Relaxed structures from a DFT study of Au on W's site in free-standing monolayer 2H-WSe2

They can include metastable forms and reference structures, such as a clean host or a free molecule. Learned potentials proposed many of the starting structures, and made any amorphous part.

A slab (AuSe72W35, charge -2, net moment 1 μB), relaxed in HSE06:
108
Lattice="19.7233 0 0 -9.8616 17.0809 0 0 0 19" pbc="T T F"
Se 6.591 1.897 7.844
Se 9.872 1.894 7.838
Se 13.159 1.885 7.839
Se -0.009 2.078 7.842
Se 8.225 4.743 7.84
Se 11.516 4.737 7.843
Se 14.806 4.731 7.842
Se -1.641 4.841 7.785
Se 1.66 4.844 7.804
Se 4.939 4.762 7.842
Se -3.294 7.61 7.839
Se 0 7.632 7.84
Se 3.292 7.622 7.833
Se 6.576 7.592 7.839
Se 9.866 7.585 7.839
Se 13.153 7.583 7.836
Se -4.931 10.435 7.836
Se -1.649 10.446 7.831
Se 1.63 10.448 7.833
Se 4.91 10.43 7.829
Se 8.203 10.423 7.839
Se 11.508 10.427 7.844
Se 6.526 13.243 7.831
Se -6.543 13.263 7.806
Se -3.28 13.277 7.843
Se -0.009 13.279 7.832
Se 3.257 13.265 7.834
Se 9.838 13.252 7.839
Se -4.874 16.108 7.804
Se -1.633 16.125 7.835
Se 1.623 16.117 7.835
Se 4.853 16.087 7.809
Se 16.477 1.841 7.891
Se 3.316 1.917 7.859
Se -8.156 16.049 7.863
Se 8.118 16.058 7.862
Au 0.585 0.384 9.505
W 8.236 2.845 9.499
W 11.516 2.836 9.499
W 14.798 2.831 9.499
W 4.953 2.861 9.5
W -1.674 3.042 9.501
W 1.727 3.031 9.501
W -3.275 5.716 9.499
W 0.001 5.741 9.5
W 3.286 5.742 9.5
W 6.583 5.701 9.499
W 9.869 5.689 9.499
W 13.163 5.689 9.499
W 4.929 8.549 9.499
W 8.219 8.53 9.499
W 11.513 8.526 9.499
W 14.787 8.544 9.499
W -1.65 8.564 9.499
W 1.647 8.566 9.5
W -6.558 11.391 9.499
W -3.286 11.378 9.499
W -0.012 11.39 9.499
W 3.269 11.376 9.499
W 6.534 11.359 9.499
W 9.849 11.366 9.499
W 8.171 14.137 9.497
W 11.536 14.086 9.5
W -4.921 14.23 9.499
W -1.636 14.23 9.499
W 1.622 14.219 9.499
W 4.881 14.212 9.499
W 6.475 16.948 9.498
W -6.416 17.062 9.501
W -3.269 17.058 9.5
W -0.002 17.076 9.499
W 3.254 17.058 9.499
Se 16.476 1.84 11.108
Se 3.316 1.917 11.142
Se -8.151 16.047 11.142
Se 8.123 16.06 11.128
Se 6.592 1.897 11.156
Se 9.873 1.894 11.161
Se 13.159 1.885 11.16
Se -0.01 2.082 11.164
Se 8.226 4.743 11.159
Se 11.516 4.738 11.156
Se 14.806 4.731 11.156
Se -1.642 4.842 11.215
Se 1.661 4.845 11.196
Se 4.939 4.762 11.157
Se -3.295 7.61 11.159
Se 0 7.632 11.159
Se 3.292 7.622 11.166
Se 6.577 7.593 11.16
Se 9.867 7.585 11.159
Se 13.153 7.583 11.162
Se -4.932 10.435 11.162
Se -1.649 10.447 11.168
Se 1.63 10.448 11.166
Se 4.911 10.431 11.169
Se 8.204 10.423 11.158
Se 11.508 10.427 11.154
Se 6.527 13.245 11.166
Se -6.543 13.262 11.192
Se -3.28 13.277 11.155
Se -0.009 13.279 11.167
Se 3.258 13.265 11.165
Se 9.836 13.252 11.157
Se -4.873 16.107 11.195
Se -1.633 16.125 11.164
Se 1.623 16.118 11.163
Se 4.853 16.086 11.188

A slab (AuSe72W35, charge +1, net moment 2 μB), relaxed in HSE06:
108
Lattice="19.7233 0 0 -9.8616 17.0809 0 0 0 19" pbc="T T F"
Se -6.486 13.214 7.74
Se 6.486 13.214 7.74
Se -7.974 16.053 7.691
Se 7.974 16.053 7.691
Se 6.581 1.91 7.835
Se 9.862 1.906 7.828
Se 13.143 1.91 7.835
Se 8.218 4.745 7.831
Se 11.506 4.745 7.831
Se 4.931 4.753 7.844
Se 14.793 4.753 7.844
Se -3.28 7.586 7.835
Se 3.281 7.586 7.835
Se 6.57 7.58 7.819
Se 9.862 7.58 7.815
Se 13.153 7.58 7.819
Se -4.908 10.41 7.807
Se -1.633 10.423 7.821
Se 1.633 10.423 7.821
Se 4.909 10.41 7.807
Se 8.208 10.415 7.787
Se 11.515 10.415 7.787
Se -3.249 13.265 7.806
Se 0 13.274 7.814
Se 3.249 13.265 7.807
Se 9.862 13.268 7.754
Se -4.834 16.11 7.758
Se -1.622 16.134 7.819
Se 1.622 16.134 7.819
Se 4.834 16.11 7.758
Se 3.267 1.951 7.873
Se 16.456 1.951 7.873
Se -1.634 4.754 7.875
Se 1.634 4.754 7.875
Se 0 7.582 7.854
Se 0 1.862 8.008
Au 9.862 16.525 9.225
W 3.458 0 9.446
W 16.266 0.001 9.445
W 9.862 11.376 9.428
W -8.1 14.172 9.382
W -4.907 14.217 9.45
W 4.907 14.217 9.45
W 8.1 14.172 9.382
W 9.862 0.006 9.49
W 8.225 2.849 9.496
W 11.499 2.849 9.496
W 4.948 2.86 9.511
W 14.775 2.86 9.511
W -3.294 5.712 9.516
W 0 5.709 9.544
W 3.294 5.712 9.516
W 6.58 5.7 9.497
W 9.862 5.695 9.489
W 13.143 5.7 9.497
W -1.646 8.546 9.502
W 1.646 8.546 9.502
W 4.934 8.535 9.486
W 8.216 8.54 9.471
W 11.508 8.54 9.47
W 14.79 8.535 9.486
W -6.562 11.374 9.451
W -3.276 11.375 9.475
W 0 11.384 9.486
W 3.277 11.375 9.475
W 6.562 11.374 9.452
W -1.629 14.232 9.479
W 1.629 14.232 9.479
W -3.265 17.073 9.483
W 3.265 17.073 9.483
W -1.662 2.926 9.598
W 1.662 2.926 9.598
Se 9.862 13.32 11.029
Se -8.154 16.145 10.983
Se 8.154 16.145 10.982
Se 9.862 7.602 11.139
Se -4.933 10.438 11.135
Se 4.933 10.438 11.135
Se 8.228 10.451 11.113
Se 11.496 10.451 11.113
Se -6.547 13.265 11.118
Se -3.277 13.275 11.129
Se 0 13.281 11.149
Se 3.277 13.275 11.129
Se 6.547 13.265 11.118
Se 3.315 1.886 11.17
Se 6.593 1.891 11.159
Se 9.862 1.899 11.161
Se 13.13 1.891 11.159
Se 16.408 1.886 11.17
Se 8.224 4.75 11.158
Se 11.499 4.75 11.158
Se -1.668 4.82 11.225
Se 1.668 4.82 11.225
Se 4.947 4.758 11.173
Se 14.776 4.758 11.172
Se -3.299 7.613 11.167
Se 0 7.624 11.179
Se 3.299 7.613 11.167
Se 6.585 7.602 11.151
Se 13.139 7.602 11.151
Se -1.644 10.446 11.155
Se 1.644 10.446 11.155
Se -4.876 16.089 11.159
Se -1.63 16.124 11.151
Se 1.63 16.125 11.151
Se 4.876 16.09 11.159
Se 0 2.079 11.309

A slab (AuSe72W35, net moment 1 μB), relaxed in HSE06:
108
Lattice="19.7233 0 0 -9.8616 17.0809 0 0 0 19" pbc="T T F"
Se -7.913 16.017 7.668
Se 7.967 16.076 7.707
Se -4.898 10.4 7.846
Se 4.908 10.414 7.845
Se 8.206 10.42 7.821
Se 11.518 10.416 7.821
Se -6.464 13.194 7.765
Se 6.487 13.222 7.77
Se -3.235 13.255 7.84
Se 3.255 13.271 7.845
Se 9.861 13.273 7.774
Se -4.811 16.1 7.781
Se 4.859 16.13 7.807
Se 3.25 1.948 7.907
Se 6.576 1.908 7.869
Se 9.858 1.905 7.868
Se 13.133 1.915 7.88
Se 16.415 1.975 7.895
Se -1.643 4.732 7.932
Se 1.625 4.74 7.917
Se 8.213 4.746 7.87
Se 11.5 4.749 7.873
Se 4.925 4.75 7.879
Se 14.784 4.762 7.894
Se -3.278 7.579 7.879
Se -0.003 7.572 7.898
Se 3.276 7.583 7.876
Se 6.566 7.582 7.857
Se 9.859 7.583 7.854
Se 13.153 7.583 7.863
Se -1.626 10.414 7.864
Se 1.636 10.419 7.861
Se 0.008 13.27 7.854
Se -1.612 16.129 7.856
Se 1.628 16.134 7.857
Se -0.026 1.818 8.059
Au 9.9 16.484 9.207
W -8.081 14.169 9.387
W 8.1 14.196 9.399
W 9.866 0.002 9.527
W 16.271 0.067 9.498
W 8.217 2.848 9.531
W 4.94 2.856 9.542
W 11.488 2.855 9.537
W 6.574 5.7 9.533
W 9.856 5.698 9.529
W 13.132 5.706 9.542
W -4.928 8.533 9.529
W -1.646 8.54 9.546
W 1.643 8.542 9.543
W 4.931 8.537 9.523
W 8.213 8.545 9.506
W 11.504 8.546 9.508
W -6.552 11.367 9.484
W -3.27 11.37 9.514
W 0.006 11.38 9.526
W 3.279 11.378 9.513
W 6.563 11.382 9.485
W 9.863 11.385 9.454
W -4.893 14.208 9.476
W -1.622 14.227 9.515
W 1.633 14.233 9.517
W 4.916 14.222 9.484
W -6.384 17.069 9.46
W -3.257 17.067 9.516
W 3.261 17.07 9.524
W 1.632 2.906 9.638
W 14.763 2.867 9.558
W 18.004 2.874 9.633
W -3.295 5.715 9.563
W 0.001 5.7 9.587
W 3.289 5.705 9.552
Se 9.868 13.342 11.039
Se -8.143 16.142 10.983
Se 8.189 16.206 10.959
Se 8.231 10.462 11.143
Se 11.494 10.462 11.144
Se -6.543 13.265 11.139
Se 6.564 13.283 11.147
Se 3.307 1.872 11.193
Se 6.585 1.887 11.19
Se 9.853 1.898 11.196
Se 13.114 1.891 11.198
Se 16.367 1.907 11.242
Se 8.217 4.749 11.193
Se 4.942 4.751 11.205
Se 11.489 4.753 11.2
Se 14.766 4.769 11.216
Se -3.296 7.61 11.214
Se 0 7.614 11.221
Se 3.297 7.608 11.203
Se 6.582 7.604 11.185
Se 9.857 7.608 11.175
Se 13.134 7.61 11.191
Se -4.928 10.437 11.174
Se -1.638 10.443 11.195
Se 1.649 10.444 11.194
Se 4.937 10.444 11.169
Se -3.271 13.272 11.164
Se 0.006 13.279 11.187
Se 3.286 13.281 11.164
Se -4.868 16.082 11.186
Se -1.626 16.121 11.186
Se 1.632 16.123 11.191
Se 4.882 16.102 11.189
Se -0.005 2.036 11.332
Se -1.671 4.787 11.257
Se 1.665 4.804 11.261

A slab (AuSe72W35, charge -1), relaxed in HSE06:
108
Lattice="19.7233 0 0 -9.8616 17.0809 0 0 0 19" pbc="T T F"
Se 6.598 1.905 7.841
Se 9.88 1.896 7.838
Se 13.17 1.885 7.835
Se 0.031 2.134 7.819
Se 8.234 4.745 7.839
Se 11.523 4.736 7.841
Se 14.811 4.721 7.841
Se -1.638 4.838 7.809
Se 4.951 4.769 7.839
Se 1.679 4.869 7.806
Se -3.294 7.61 7.839
Se -0.001 7.64 7.835
Se 3.297 7.631 7.831
Se 6.581 7.593 7.838
Se 9.871 7.582 7.838
Se 13.156 7.58 7.835
Se -4.938 10.439 7.837
Se 4.907 10.427 7.827
Se 8.204 10.416 7.837
Se 11.506 10.423 7.842
Se -1.655 10.451 7.831
Se 1.627 10.451 7.833
Se 6.514 13.223 7.83
Se 9.835 13.243 7.838
Se -6.56 13.273 7.814
Se -3.289 13.284 7.842
Se -0.015 13.284 7.832
Se 3.252 13.264 7.831
Se -4.887 16.121 7.812
Se -1.638 16.132 7.835
Se 1.623 16.12 7.836
Se 4.854 16.085 7.816
Se 16.51 1.839 7.889
Se 3.329 1.928 7.854
Se 8.105 16.016 7.857
Se -8.176 16.065 7.862
Au 0.571 0.43 9.501
W 8.243 2.849 9.5
W 11.528 2.835 9.499
W 14.814 2.819 9.499
W 4.964 2.871 9.5
W -1.617 2.997 9.5
W 1.742 3.046 9.5
W -3.281 5.711 9.499
W 6.592 5.702 9.5
W 9.877 5.688 9.5
W 13.17 5.684 9.499
W 0.011 5.756 9.5
W 3.305 5.755 9.5
W 8.224 8.528 9.499
W 11.516 8.524 9.499
W 14.786 8.543 9.499
W -1.65 8.566 9.499
W 1.646 8.568 9.5
W 4.932 8.551 9.5
W 6.533 11.344 9.499
W -6.57 11.392 9.499
W -3.293 11.384 9.499
W -0.017 11.394 9.499
W 3.267 11.377 9.499
W 9.847 11.358 9.499
W 8.157 14.125 9.499
W 11.51 14.109 9.499
W -4.931 14.237 9.5
W -1.644 14.236 9.499
W 1.621 14.221 9.499
W 4.876 14.202 9.499
W 6.502 16.928 9.499
W -6.445 17.078 9.5
W -3.272 17.073 9.5
W -0.002 17.079 9.499
W 3.258 17.067 9.499
Se 16.509 1.838 11.109
Se 3.329 1.928 11.146
Se 8.106 16.017 11.138
Se -8.175 16.064 11.139
Se 6.599 1.905 11.159
Se 9.88 1.896 11.161
Se 13.17 1.884 11.163
Se 0.03 2.136 11.183
Se 8.234 4.745 11.161
Se 11.523 4.736 11.157
Se 14.811 4.721 11.157
Se -1.638 4.838 11.19
Se 4.951 4.769 11.161
Se 1.679 4.869 11.194
Se -3.294 7.61 11.16
Se -0.001 7.64 11.164
Se 3.297 7.631 11.169
Se 6.581 7.594 11.161
Se 9.871 7.583 11.161
Se 13.156 7.58 11.163
Se -4.938 10.439 11.162
Se 4.907 10.427 11.172
Se 8.204 10.416 11.162
Se 11.505 10.424 11.157
Se -1.655 10.451 11.167
Se 1.627 10.451 11.166
Se 6.514 13.224 11.168
Se 9.834 13.243 11.16
Se -6.56 13.273 11.185
Se -3.289 13.283 11.157
Se -0.015 13.284 11.167
Se 3.252 13.264 11.168
Se -4.887 16.12 11.187
Se -1.638 16.131 11.164
Se 1.624 16.12 11.163
Se 4.855 16.085 11.182

A slab (AuSe72W35, charge -1, net moment 2 μB), relaxed in HSE06:
108
Lattice="19.7233 0 0 -9.8616 17.0809 0 0 0 19" pbc="T T F"
Se 7.966 16.021 7.725
Se 9.867 7.583 7.85
Se -4.913 10.423 7.844
Se 4.9 10.407 7.842
Se 8.205 10.417 7.829
Se 11.517 10.42 7.83
Se -6.502 13.235 7.784
Se 6.47 13.202 7.777
Se -3.265 13.278 7.847
Se -0.012 13.277 7.848
Se 3.236 13.257 7.84
Se 9.863 13.262 7.809
Se -8.025 16.094 7.758
Se -4.875 16.128 7.81
Se 4.817 16.087 7.776
Se 6.59 1.91 7.868
Se 9.87 1.902 7.858
Se 13.16 1.9 7.859
Se 16.502 1.921 7.909
Se 3.308 1.966 7.872
Se 8.226 4.746 7.861
Se 11.516 4.742 7.862
Se 14.807 4.745 7.865
Se -1.63 4.79 7.872
Se 1.648 4.764 7.898
Se 4.94 4.765 7.874
Se -3.28 7.599 7.864
Se 0.003 7.598 7.875
Se 3.28 7.594 7.861
Se 6.573 7.585 7.855
Se 13.159 7.582 7.851
Se -1.64 10.433 7.853
Se 1.625 10.428 7.854
Se -1.635 16.135 7.852
Se 1.613 16.129 7.852
Se 0.02 1.909 7.999
Au 9.819 16.451 9.312
W 8.083 14.117 9.429
W -8.11 14.161 9.438
W 9.855 0.002 9.519
W 3.437 0.067 9.495
W 11.514 2.841 9.52
W 4.955 2.869 9.536
W 8.237 2.852 9.524
W 14.798 2.85 9.525
W -3.285 5.719 9.534
W 3.296 5.73 9.54
W 6.59 5.703 9.526
W 9.87 5.693 9.518
W 13.159 5.694 9.521
W -4.93 8.542 9.516
W 4.926 8.535 9.519
W 8.219 8.539 9.505
W 11.514 8.536 9.504
W -1.642 8.555 9.529
W 1.646 8.551 9.53
W -6.558 11.383 9.492
W -3.281 11.382 9.511
W -0.009 11.388 9.519
W 3.267 11.371 9.51
W 6.543 11.363 9.49
W 9.86 11.372 9.472
W -4.919 14.227 9.492
W -1.636 14.237 9.514
W 1.619 14.227 9.511
W 4.885 14.208 9.484
W 6.382 17.024 9.47
W -3.271 17.069 9.517
W 3.264 17.062 9.51
W 1.722 2.901 9.585
W -1.592 2.965 9.583
W -0.005 5.725 9.556
Se 8.112 16.104 11.046
Se -8.176 16.179 11.023
Se 16.469 1.869 11.145
Se 8.22 10.445 11.149
Se 11.501 10.446 11.148
Se 9.856 13.304 11.077
Se 3.34 1.92 11.211
Se 6.601 1.896 11.183
Se 9.873 1.899 11.185
Se 13.156 1.887 11.178
Se 8.233 4.75 11.185
Se 11.514 4.744 11.179
Se 14.796 4.743 11.188
Se -1.655 4.827 11.24
Se 1.668 4.8 11.222
Se 4.951 4.769 11.194
Se -3.293 7.614 11.19
Se 0.002 7.624 11.202
Se 3.293 7.613 11.199
Se 6.585 7.602 11.179
Se 9.868 7.598 11.169
Se 13.149 7.595 11.177
Se -4.932 10.441 11.17
Se -1.648 10.449 11.187
Se 1.634 10.446 11.186
Se 4.919 10.43 11.172
Se 6.52 13.247 11.161
Se -6.551 13.272 11.166
Se -3.285 13.285 11.164
Se -0.009 13.283 11.182
Se 3.261 13.268 11.164
Se -4.897 16.112 11.189
Se -1.638 16.129 11.183
Se 1.625 16.124 11.177
Se 4.858 16.078 11.199
Se 0.016 2.051 11.275

A slab (AuSe72W35, charge -1, net moment 2 μB), relaxed in HSE06:
108
Lattice="19.7233 0 0 -9.8616 17.0809 0 0 0 19" pbc="T T F"
Se 6.569 1.895 7.845
Se 9.863 1.896 7.84
Se 13.157 1.895 7.845
Se 4.926 4.746 7.842
Se 8.217 4.736 7.845
Se 11.509 4.736 7.844
Se 14.8 4.745 7.842
Se -1.647 4.831 7.825
Se 1.652 4.838 7.822
Se -3.287 7.613 7.837
Se 0.001 7.632 7.839
Se 3.29 7.616 7.837
Se 6.572 7.579 7.84
Se 9.863 7.576 7.841
Se 13.154 7.579 7.84
Se -4.915 10.422 7.835
Se -1.635 10.446 7.836
Se 1.638 10.446 7.836
Se 4.917 10.423 7.835
Se 8.209 10.412 7.841
Se 11.516 10.411 7.841
Se -6.516 13.231 7.81
Se 6.518 13.229 7.81
Se 9.863 13.231 7.843
Se -3.263 13.269 7.842
Se 0.002 13.284 7.834
Se 3.266 13.27 7.842
Se -8.078 16.071 7.833
Se -4.861 16.092 7.795
Se -1.63 16.129 7.842
Se 1.633 16.128 7.841
Se 4.867 16.094 7.799
Se 8.082 16.069 7.835
Se 3.242 1.901 7.883
Se 16.48 1.901 7.878
Se 0.007 2.062 7.853
W 9.864 0.002 9.503
W 8.219 2.837 9.503
W 11.506 2.838 9.503
W 4.928 2.852 9.504
W 14.798 2.851 9.504
W -1.63 2.988 9.509
W 1.626 3 9.509
W -3.292 5.734 9.505
W 3.295 5.737 9.505
W 6.571 5.687 9.504
W 9.863 5.683 9.503
W 13.155 5.686 9.503
W 0.004 5.753 9.507
W -4.928 8.538 9.503
W 4.932 8.54 9.503
W 8.215 8.519 9.502
W 11.512 8.519 9.501
W -1.644 8.563 9.504
W 1.646 8.564 9.504
W -6.544 11.365 9.5
W -3.276 11.374 9.502
W 0.001 11.395 9.503
W 3.278 11.375 9.502
W 6.546 11.365 9.5
W 9.863 11.35 9.498
W 8.14 14.086 9.494
W 11.585 14.087 9.494
W -4.903 14.217 9.5
W -1.628 14.229 9.502
W 1.631 14.229 9.503
W 4.907 14.217 9.5
Au 9.863 16.431 9.479
W -6.42 17.028 9.498
W 6.431 17.034 9.498
W -3.277 17.065 9.502
W 3.278 17.066 9.502
Se 3.244 1.896 11.125
Se 16.477 1.896 11.13
Se 9.863 13.235 11.147
Se -8.096 16.08 11.142
Se 8.1 16.079 11.143
Se 6.569 1.894 11.162
Se 9.863 1.896 11.167
Se 13.156 1.894 11.162
Se 0.006 2.072 11.174
Se 4.927 4.746 11.166
Se 8.217 4.736 11.162
Se 11.509 4.736 11.162
Se 14.799 4.745 11.166
Se -1.649 4.834 11.188
Se 1.654 4.841 11.192
Se -3.288 7.615 11.171
Se 0.001 7.634 11.171
Se 3.292 7.618 11.171
Se 6.573 7.581 11.165
Se 9.863 7.578 11.163
Se 13.153 7.58 11.165
Se -4.917 10.424 11.168
Se -1.637 10.447 11.171
Se 1.639 10.448 11.171
Se 4.92 10.425 11.169
Se 8.211 10.415 11.158
Se 11.515 10.414 11.158
Se -6.522 13.234 11.185
Se 6.524 13.234 11.186
Se -3.266 13.27 11.161
Se 0.002 13.284 11.171
Se 3.269 13.271 11.162
Se -4.866 16.091 11.205
Se -1.631 16.128 11.164
Se 1.634 16.128 11.165
Se 4.871 16.094 11.201

A slab (AuSe72W35, charge -2, net moment 1 μB), relaxed in HSE06:
108
Lattice="19.7233 0 0 -9.8616 17.0809 0 0 0 19" pbc="T T F"
Se 6.556 1.892 7.843
Se 9.852 1.898 7.837
Se 13.139 1.901 7.845
Se 16.42 1.935 7.842
Se 4.915 4.742 7.839
Se 8.206 4.738 7.843
Se 11.498 4.743 7.839
Se -1.654 4.805 7.834
Se 1.643 4.834 7.812
Se 14.787 4.765 7.84
Se -3.283 7.612 7.83
Se -0.002 7.626 7.835
Se 3.285 7.616 7.836
Se 6.566 7.584 7.838
Se 9.857 7.586 7.84
Se 13.149 7.589 7.839
Se -4.907 10.419 7.833
Se -1.628 10.444 7.833
Se 1.643 10.449 7.832
Se 4.92 10.432 7.835
Se 8.209 10.424 7.843
Se 11.516 10.423 7.842
Se -6.496 13.22 7.804
Se 6.525 13.247 7.805
Se -3.252 13.265 7.84
Se 0.01 13.285 7.831
Se 3.277 13.283 7.844
Se -8.055 16.049 7.839
Se -4.847 16.081 7.784
Se -1.623 16.128 7.839
Se 1.641 16.133 7.836
Se 4.896 16.116 7.807
Se 3.217 1.891 7.893
Se -0.014 2.016 7.868
Se 9.864 13.252 7.859
Se 8.113 16.118 7.861
W 9.868 0.003 9.499
W 16.293 0.048 9.5
W 4.914 2.85 9.5
W 8.207 2.837 9.499
W 11.49 2.847 9.499
W 14.781 2.867 9.5
W 18.02 2.934 9.501
W 1.577 2.999 9.501
W -3.292 5.742 9.5
W 0.006 5.747 9.501
W 3.284 5.733 9.5
W 6.56 5.689 9.5
W 9.854 5.689 9.499
W 13.14 5.698 9.499
W -4.923 8.537 9.5
W 4.928 8.544 9.5
W 8.208 8.526 9.499
W 11.507 8.529 9.499
W -1.644 8.561 9.5
W 1.642 8.566 9.5
W -6.531 11.364 9.5
W -3.266 11.371 9.5
W 0.008 11.396 9.5
W 3.28 11.382 9.5
W 6.546 11.382 9.5
W 9.863 11.361 9.499
W -8.099 14.07 9.5
W 8.122 14.107 9.5
W -4.89 14.209 9.5
W -1.62 14.228 9.5
W 1.635 14.237 9.5
W 4.923 14.227 9.5
Au 9.902 16.381 9.5
W -6.389 17.009 9.5
W -3.274 17.059 9.5
W 3.282 17.064 9.5
Se 3.218 1.89 11.109
Se -0.014 2.02 11.137
Se 9.864 13.251 11.141
Se 8.112 16.118 11.139
Se 6.557 1.892 11.157
Se 9.852 1.898 11.162
Se 13.138 1.901 11.155
Se 16.419 1.935 11.16
Se 4.916 4.742 11.161
Se 8.207 4.738 11.156
Se 11.498 4.743 11.159
Se -1.655 4.806 11.168
Se 1.644 4.834 11.19
Se 14.786 4.765 11.159
Se -3.284 7.612 11.17
Se -0.002 7.627 11.166
Se 3.286 7.617 11.164
Se 6.566 7.584 11.161
Se 9.857 7.586 11.158
Se 13.149 7.589 11.16
Se -4.907 10.419 11.166
Se -1.628 10.445 11.167
Se 1.643 10.449 11.168
Se 4.92 10.432 11.164
Se 8.209 10.424 11.156
Se 11.516 10.423 11.157
Se -6.496 13.22 11.195
Se 6.525 13.247 11.195
Se -3.252 13.265 11.159
Se 0.01 13.285 11.168
Se 3.276 13.283 11.156
Se -8.054 16.049 11.161
Se -4.847 16.081 11.216
Se -1.623 16.128 11.16
Se 1.641 16.133 11.163
Se 4.895 16.116 11.193

A slab (AuSe72W35, charge +2, net moment 1 μB), relaxed in rev-vdW-DF2:
108
Lattice="19.8263 0 0 -9.9132 17.1701 0 0 0 19" pbc="T T F"
Se 0 2.101 7.67
Se -1.684 4.864 7.729
Se 1.684 4.863 7.729
Se 3.33 1.887 7.775
Se 6.623 1.905 7.8
Se 9.913 1.91 7.794
Se 13.204 1.905 7.8
Se 16.498 1.885 7.776
Se 4.974 4.784 7.78
Se 8.267 4.773 7.801
Se 11.559 4.773 7.801
Se 14.852 4.784 7.78
Se 6.62 7.64 7.807
Se 9.913 7.637 7.819
Se 13.206 7.639 7.807
Se -3.318 7.659 7.792
Se 0 7.673 7.777
Se 3.317 7.659 7.792
Se -4.962 10.493 7.826
Se -1.654 10.507 7.806
Se 1.653 10.507 7.806
Se 4.961 10.493 7.825
Se 8.271 10.497 7.848
Se 11.555 10.497 7.848
Se -6.589 13.329 7.846
Se -3.298 13.347 7.833
Se 3.297 13.347 7.833
Se 6.588 13.328 7.846
Se -0.001 13.356 7.811
Se -4.911 16.174 7.808
Se -1.645 16.215 7.813
Se 1.644 16.215 7.813
Se 4.91 16.173 7.808
Se 9.913 13.375 7.93
Se -8.192 16.208 7.973
Se 8.188 16.205 7.971
W -1.665 2.945 9.366
W 1.668 2.945 9.368
W 0 5.748 9.432
W 3.453 0.013 9.532
W 6.616 0 9.497
W 9.913 0.016 9.491
W 13.209 0 9.497
W 16.372 0.01 9.533
W 4.961 2.877 9.464
W 8.269 2.861 9.484
W 11.558 2.861 9.484
W 14.866 2.877 9.464
W 3.319 5.743 9.461
W 6.611 5.726 9.481
W 9.913 5.722 9.49
W 13.215 5.726 9.482
W 16.507 5.742 9.461
W -1.654 8.594 9.478
W 1.653 8.594 9.478
W 4.963 8.579 9.494
W 8.26 8.577 9.511
W 11.566 8.577 9.511
W 14.863 8.579 9.494
W -3.299 11.436 9.507
W 3.298 11.436 9.507
W 6.6 11.425 9.531
W 13.225 11.426 9.531
W 0 11.45 9.496
W -4.942 14.292 9.533
W -1.64 14.309 9.503
W 1.639 14.309 9.503
W 4.941 14.292 9.533
W 9.913 11.427 9.556
W -8.16 14.232 9.605
W 8.158 14.231 9.605
Au 9.911 16.614 9.767
Se 0.001 1.892 10.979
Se 3.279 1.952 11.13
Se 16.549 1.95 11.129
Se -1.646 4.784 11.118
Se 1.646 4.784 11.118
Se 0 7.626 11.148
Se 6.607 1.927 11.163
Se 9.913 1.918 11.178
Se 13.22 1.927 11.163
Se 4.955 4.777 11.157
Se 8.26 4.768 11.168
Se 11.566 4.768 11.168
Se 14.871 4.776 11.157
Se -3.299 7.627 11.164
Se 3.298 7.627 11.164
Se 6.604 7.615 11.183
Se 9.913 7.613 11.188
Se 13.222 7.615 11.183
Se -4.936 10.463 11.196
Se -1.643 10.481 11.181
Se 1.642 10.481 11.18
Se 4.935 10.462 11.196
Se 8.251 10.459 11.217
Se 11.575 10.459 11.217
Se -3.27 13.338 11.196
Se -0.001 13.35 11.19
Se 3.268 13.338 11.196
Se -4.875 16.197 11.237
Se -1.637 16.226 11.179
Se 1.636 16.225 11.179
Se 4.873 16.196 11.237
Se -6.525 13.276 11.264
Se 6.523 13.274 11.264
Se 9.913 13.321 11.258
Se -8.006 16.116 11.329
Se 8.003 16.114 11.33
